Relaxed structures: amorphous B80Si11N9 at 1.850 g/cm³

A learned potential made each cell by melting and quenching, and DFT then relaxed it at 0 K.

A cell of the glass, at a fixed density (B79N9Si11), relaxed in r2SCAN+rVV10:
99
Lattice="10.4981 0 0 0 10.4981 0 0 0 10.4981" pbc="T T T"
B 4.595 6.662 0.119
B 6.356 7.028 0.232
B 4.46 8.697 0.27
B 6.305 8.808 0.488
B 7.587 0.506 0.595
N 7.473 6.122 0.704
B 8.213 2.944 1.038
N 7.198 9.755 1.24
N 8.163 1.555 1.412
B 3.546 7.52 1.448
B 5.27 7.749 1.512
B 7.419 5.302 1.963
N 8.063 3.966 2.062
B 7.965 9.489 2.423
B 8.916 1.244 2.608
B 2.699 7.691 2.907
N 9.08 10.344 2.888
N 6.681 5.813 3.089
Si 6.218 7.511 3.261
N 7.739 8.374 3.302
B 8.389 3.422 3.394
N 9.306 2.302 3.496
B 1.865 8.836 3.669
B 9.716 9.756 4.036
B 6.443 5.093 4.346
Si 3.583 6.401 4.316
B 8.766 8.348 4.292
B 3.43 8.56 4.282
B 1.326 10.283 4.285
B 1.286 1.447 4.738
B 10.094 2.068 4.738
B 5.724 3.533 4.778
B 7.521 3.859 4.764
B 4.954 8.039 4.821
B 5.141 2.067 5.083
B 4.96 5.091 5.086
B 10.453 0.347 5.198
B 6.333 0.823 5.281
B 0.96 3.116 5.441
B 4.151 9.53 5.413
B 2.314 9.211 5.529
Si 8.771 6.941 5.64
B 4.723 0.555 5.785
B 7.609 5.318 5.752
B 7.682 0.833 5.933
B 6.848 2.563 5.907
B 1.602 4.708 5.894
B 2.476 6.246 5.935
B 1.504 0.23 6.029
Si 0.433 6.342 6.035
B 9.273 1.148 6.168
B 2.146 1.982 6.205
B 9.777 2.893 6.275
B 8.251 3.733 6.33
B 3.893 1.966 6.401
B 1.865 7.826 6.461
B 4.957 8.581 6.488
B 4.539 4.398 6.587
B 5.975 5.636 6.638
B 5.077 7.011 6.735
B 6.139 0.089 6.862
B 10.397 0.049 6.982
B 5.405 2.866 7.024
B 2.948 4.944 7.033
B 0.797 2.949 7.194
B 3.384 6.806 7.305
B 7.449 4.947 7.467
B 4.832 1.173 7.598
B 7.06 3.184 7.604
B 9.232 7.468 7.584
B 9.963 1.761 7.666
B 1.328 4.499 7.751
B 0.532 7.728 7.768
B 10.031 9.109 7.795
Si 1.39 1.12 7.937
B 5.763 4.376 7.916
B 5.766 9.006 7.891
B 0.02 6.109 8.169
B 8.663 5.936 8.413
B 6.042 0.19 8.525
Si 2.326 8.13 8.505
Si 8.289 2.106 8.751
B 2.62 4.759 8.932
B 8.051 7.401 8.985
Si 3.413 0.958 9.147
B 3.249 6.37 9.124
Si 8.57 9.345 9.09
B 1.046 5.246 9.29
B 6.56 8.048 9.321
B 7.478 0.501 9.433
B 5.435 9.347 9.471
B 3.542 9.405 9.533
Si 4.656 4.73 9.648
B 9.225 4.335 9.931
B 10.05 5.656 9.856
N 8.502 3.24 10.146
Si 3.063 3.159 10.346
B 8.595 6.312 10.33
B 3.155 7.625 10.329

A cell of the glass, at a fixed density (B81N9Si11), relaxed in r2SCAN+rVV10:
101
Lattice="10.5564 0 0 0 10.5564 0 0 0 10.5564" pbc="T T T"
B 4.68 4.172 0.155
B 1.219 3.289 0.281
B 3.23 0.837 0.406
B 5.027 0.381 0.515
B 8.54 3.464 0.499
B 7.322 7.252 0.668
B 10.312 5.811 0.763
B 7.184 2.421 0.963
B 1.244 4.909 0.981
Si 5.341 7.503 1.221
B 2.915 9.806 1.201
B 0.282 0.471 1.279
B 8.956 4.915 1.346
B 4.593 9.406 1.36
B 8.576 6.684 1.675
B 10.123 7.474 1.657
B 1.36 9.72 1.795
B 8.383 2.156 1.943
Si 4.844 5.215 1.897
B 10.298 9.432 1.873
B 4.131 0.388 2.04
B 2.065 0.682 1.951
B 0.791 1.908 2.086
B 1.087 3.571 2.133
B 0.903 8.27 2.176
B 10.327 4.682 2.336
Si 2.574 5.16 2.377
B 9.745 1.441 2.675
B 7.038 2.819 2.82
B 8.763 5.438 2.991
B 9.285 10.398 2.959
B 0.48 7.06 3.15
B 9.255 7.129 3.234
B 5.981 4.221 3.333
B 2.96 0.709 3.386
B 0.016 2.852 3.379
B 4.366 1.475 3.516
B 8.562 2.732 3.603
B 7.746 4.338 3.678
N 8.299 9.842 3.83
B 10.301 5.737 3.869
B 1.659 6.141 3.865
B 5.669 2.403 3.975
B 8.495 8.398 4.106
B 7.316 1.836 4.458
B 7.483 0.178 4.735
B 5.137 3.844 4.816
B 0.357 3.189 5.009
B 6.692 4.569 5.071
Si 2.966 1.142 5.237
B 8.104 3.358 5.186
B 2.392 5.673 5.277
B 0.159 4.925 5.38
N 8.014 8.045 5.377
B 6.406 2.853 5.623
B 1.841 4.016 5.643
B 3.7 4.56 5.573
B 1.621 2.398 5.92
N 6.813 10.183 5.918
B 9.58 3.688 6.096
N 6.696 5.666 6.071
B 7.187 8.859 6.249
Si 7.871 6.805 6.495
B 0.11 2.365 6.655
B 3.176 5.853 6.697
B 1.379 5.292 6.778
B 6.169 0.306 7.085
B 10.069 5.193 7.061
Si 4.202 1.293 7.215
B 6.086 2.158 7.164
B 4.373 4.671 7.228
B 6 5.308 7.278
B 1.597 3.387 7.414
N 6.998 8.058 7.448
N 9.066 6.199 7.531
B 10.284 3.601 7.809
N 4.866 10.319 7.779
B 4.738 3.13 8.001
B 4.012 6.084 8.112
Si 9.641 1.637 8.239
B 0.859 4.815 8.276
B 2.916 2.877 8.544
Si 7.37 1.004 8.614
N 6.636 5.137 8.557
B 6.644 7.957 8.788
B 4.583 9.544 8.873
B 6.099 2.513 8.964
B 4.035 4.375 9.004
Si 8.19 5.843 8.995
B 5.796 4.205 9.333
Si 4.656 7.517 9.475
B 9.916 3.287 9.789
N 7.491 7.307 9.787
B 0.482 4.763 9.946
Si 0.467 1.426 10.085
B 2.371 2.042 10.059
B 3.236 3.423 10.233
B 9.252 4.817 10.246
B 6.262 1.353 10.38
B 3.856 9.829 10.371
B 6.058 3.083 10.539

A cell of the glass, at a fixed density (B79N9Si11), relaxed in r2SCAN+rVV10:
99
Lattice="10.4981 0 0 0 10.4981 0 0 0 10.4981" pbc="T T T"
B 2.715 7.809 0.149
B 1.341 8.834 0.149
B 7.754 8.982 0.07
B 9.46 9.552 0.269
B 5.098 7.357 0.625
B 1.327 0.106 0.767
B 6.607 9.921 1.023
B 7.073 2.399 1.129
B 5.423 3.051 1.058
B 6.806 7.891 1.131
Si 3.068 1.169 1.322
Si 3.829 4.366 1.294
B 10.113 0.205 1.413
B 5.261 8.956 1.522
B 3.742 6.454 1.584
B 3.722 8.123 1.629
B 0.407 9.185 1.575
B 7.125 0.731 1.97
B 7.748 3.636 2.111
B 8.124 2.038 2.402
B 8.688 0.456 2.602
B 9.867 1.514 2.753
Si 5.668 1.883 2.822
Si 2.39 3.033 2.788
Si 7.626 6.927 2.888
B 7.973 4.907 3.063
B 3.382 7.256 3.114
B 4.268 8.834 3.134
B 3.726 1.299 3.204
B 0.424 8.523 3.185
B 0.445 2.655 3.376
Si 9.732 4.26 3.808
B 1.816 7.574 3.883
B 9.367 7.736 3.876
B 3.17 10.366 3.998
Si 7.12 3.242 4.089
B 0.306 6.832 4.053
B 9.198 0.44 4.249
B 1.62 9.252 4.231
B 3.76 2.612 4.285
N 0.347 5.446 4.394
B 4.665 7.571 4.38
B 0.368 1.311 4.515
B 6.333 7.222 4.571
B 10.475 9.781 4.648
B 7.913 7.918 4.733
B 8.863 9.313 4.812
B 3.047 6.708 4.851
B 4.069 9.197 4.87
B 1.693 0.325 4.955
B 10.457 2.845 5.209
B 1.365 4.837 5.273
N 2.696 5.361 5.354
Si 8.588 1.988 5.485
B 2.144 8.14 5.47
N 4.175 2.931 5.596
B 3.598 0.211 5.753
B 3.762 7.924 5.908
N 0.935 3.636 6.018
B 7.279 7.1 6.027
B 1.061 9.375 6.04
B 9.839 9.337 6.27
B 4.518 1.692 6.438
Si 3.693 4.445 6.42
B 2.126 0.022 6.635
B 6.1 6.183 6.632
N 4.945 5.489 7.001
B 3.37 0.664 7.285
B 7.556 1.642 7.259
B 1.492 3.213 7.279
B 5.912 1.442 7.511
Si 4.587 7.228 7.633
N 2.677 3.937 7.732
B 6.753 7.476 7.679
B 9.12 9.602 7.887
N 1.021 2.043 8.139
B 7.414 0.117 8.216
B 1.789 0.805 8.228
B 8.84 1.009 8.192
B 4.316 1.548 8.24
B 7.484 8.872 8.395
B 6.863 2.378 8.688
B 10.315 1.518 8.78
B 3.234 3.712 9.076
B 5.738 0.957 9.272
N 3.803 2.419 9.29
B 10.369 9.44 9.339
B 8.994 8.541 9.352
B 1.285 10.279 9.513
Si 7.633 7.027 9.584
B 4.153 7.411 9.568
B 6.665 10.046 9.647
B 6.338 2.54 10.174
N 3.239 4.68 10.15
B 10.352 0.572 10.253
B 4.58 1.906 10.442
B 3.423 6.101 10.37
B 4.187 8.797 10.49
B 5.1 10.235 10.482

A cell of the glass, at a fixed density (B79N9Si11), relaxed in r2SCAN+rVV10:
99
Lattice="10.4981 0 0 0 10.4981 0 0 0 10.4981" pbc="T T T"
B 7.59 10.364 0.012
B 8.197 8.779 0.39
Si 7.046 3.608 0.559
B 2.07 8.353 0.736
B 0.471 9.037 0.805
B 9.135 3.453 0.873
B 8.574 7.237 0.903
B 2.579 5.322 0.964
B 0.261 2.313 1.074
B 10.232 0.424 1.213
B 8.416 0.329 1.384
B 0.857 5.778 1.492
B 2.349 6.877 1.484
B 3.053 3.885 1.647
B 0.928 7.74 1.95
Si 4.777 1.562 2.04
B 8.358 2.795 2.257
N 3.644 2.9 2.438
B 10.06 3.219 2.405
Si 9.624 6.559 2.499
B 2.173 5.261 2.588
B 0.274 1.414 2.726
B 9.452 0.185 2.795
B 7.841 1.162 2.755
Si 6.59 3.18 2.937
B 0.392 4.673 2.93
B 6.259 1.132 3.449
B 9.297 1.885 3.484
B 0.281 8.036 3.515
B 10.114 9.588 3.953
B 1.973 4.611 4.121
Si 3.159 2.967 4.164
B 9.626 7.35 4.391
B 1.276 0.908 4.556
N 2.677 1.333 4.688
B 0.356 4.051 4.709
B 0.03 2.328 4.808
B 6.01 2.425 4.817
N 4.583 2.584 5.152
B 0.679 6.976 5.191
B 6.283 0.576 5.254
B 3.976 1.225 5.33
B 9.021 1.569 5.268
B 0.501 9.889 5.408
B 1.473 5.516 5.502
B 9.408 10.38 5.612
N 4.936 0.193 5.803
B 7.491 2.115 5.926
B 0.177 1.062 6.022
B 10.327 5.119 5.994
B 9.513 6.942 5.997
B 7.863 0.399 6.089
B 0.686 8.285 6.295
B 1.938 6.92 6.51
N 4.899 7.685 6.723
B 3.43 7.71 6.82
B 8.886 5.359 6.931
Si 4.818 9.453 7.025
B 7.288 4.731 7.082
B 5.975 6.868 7.221
B 7.298 3.126 7.294
B 1.456 5.245 7.279
B 9.794 8.197 7.299
N 5.994 5.367 7.411
B 8.001 1.687 7.518
N 3.191 9.057 7.453
B 8.614 6.976 7.572
N 7.216 7.557 7.63
B 8.9 9.631 7.573
B 0.397 1.367 7.709
B 10.353 4.603 7.822
B 5.063 4.377 7.941
B 0.954 7.769 7.954
B 7.224 8.939 8.02
Si 3.019 4.117 8.197
B 1.994 9.109 8.227
N 6.015 9.741 8.206
B 9.975 0.061 8.633
B 9.352 1.746 8.597
B 0.099 3.01 8.556
B 1.626 2.025 8.678
B 9.306 5.717 8.652
B 0.602 5.936 8.805
B 10.008 7.34 8.822
B 1.259 0.084 8.877
Si 6.173 2.759 8.916
B 8.6 9.592 9.345
Si 5.922 0.428 9.501
B 2.827 2.502 9.706
B 9.803 2.606 10.078
B 1.105 2.946 10.141
B 9.187 0.761 10.204
B 9.726 8.384 10.154
B 0.195 10.165 10.178
B 2.54 4.072 10.329
B 1.201 5.289 10.296
B 2.1 9.81 10.279
Si 3.741 0.809 10.483
Si 8.522 5.425 10.485

A cell of the glass, at a fixed density (B81N9Si11), relaxed in r2SCAN+rVV10:
101
Lattice="10.5564 0 0 0 10.5564 0 0 0 10.5564" pbc="T T T"
B 8.339 2.868 0.159
N 2.918 4.428 0.293
B 6.589 7.398 0.35
B 4.228 5.171 0.399
B 3.913 6.887 0.411
B 3.001 3.001 0.507
B 8.79 5.617 0.532
B 7.092 5.748 0.647
B 4.277 0.599 0.924
B 5.664 1.832 1.248
B 5.077 7.764 1.292
B 7.443 9.546 1.316
B 6.533 0.424 1.491
B 5.793 4.916 1.48
Si 8.598 0.879 1.592
B 4.031 2.212 1.624
B 6.364 3.302 1.653
B 8.186 2.917 1.871
B 4.559 6.129 1.913
B 6.253 6.625 2.015
Si 5.11 9.564 2.09
B 3.337 0.868 2.344
Si 9.122 5.713 2.493
B 6.953 1.878 2.565
B 7.902 8.86 2.865
B 9.142 3.777 3.011
B 7.159 7.293 3.308
B 8.887 7.431 3.435
B 3.764 2.169 3.469
Si 9.848 0.219 3.601
B 10.153 2.828 3.731
B 2.645 0.788 3.753
Si 3.941 5.714 3.81
B 9.351 8.892 3.977
B 5.158 9.736 4.064
B 7.205 2.354 4.172
B 4.364 0.612 4.389
B 6.727 8.953 4.367
B 8.075 9.965 4.366
B 4.113 3.538 4.655
B 10.331 1.706 4.891
B 8.839 2.775 4.906
B 4.815 2.06 5.134
B 6.092 3.221 5.055
B 5.297 4.757 5.076
B 6.893 7.369 5.05
B 3.552 8.837 5.138
B 2.946 10.4 5.085
B 8.541 1.051 5.212
B 3.646 7.186 5.19
B 5.307 6.464 5.298
B 5.227 8.503 5.303
Si 1.847 1.676 5.4
B 8.221 8.629 5.501
B 3.942 0.882 6.127
B 3.508 2.681 6.193
Si 8.567 4.173 6.377
B 6.434 4.077 6.534
Si 7.25 6.136 6.618
B 3.884 6.477 6.649
B 5.314 5.37 6.728
B 8.18 0.442 6.773
B 8.369 9.256 7.125
Si 4.917 9.882 7.077
B 6.861 10.104 7.543
Si 4.413 3.704 7.731
B 4.169 5.702 8.014
B 9.211 0.058 8.082
B 7.468 3.873 8.209
B 7.676 0.782 8.426
B 9.016 4.585 8.384
B 9.542 8.981 8.406
B 7.864 5.834 8.51
B 0.068 0.757 8.745
N 0.127 8.342 8.936
B 7.856 9.573 8.868
B 6.023 3.457 9.045
N 1.316 0.094 9.091
N 10.39 2.136 9.083
B 1.34 9.191 9.086
B 7.454 2.297 9.21
B 9.139 2.981 9.166
Si 4.105 9.303 9.265
B 0.182 6.941 9.423
N 2.545 8.507 9.377
B 9.339 6.019 9.499
B 4.591 6.263 9.528
B 2.409 0.815 9.825
B 0.859 2.769 9.898
N 1.38 6.41 10.051
B 7.883 6.727 10.051
B 2.516 7.284 10.11
B 5.159 7.813 10.08
N 3.709 0.23 10.153
B 9.642 4.331 10.195
N 2.105 2.16 10.259
B 7.499 8.691 10.287
N 0.516 4.076 10.383
B 5.849 4.576 10.352
B 6.505 2.76 10.525
B 1.617 5.008 10.461
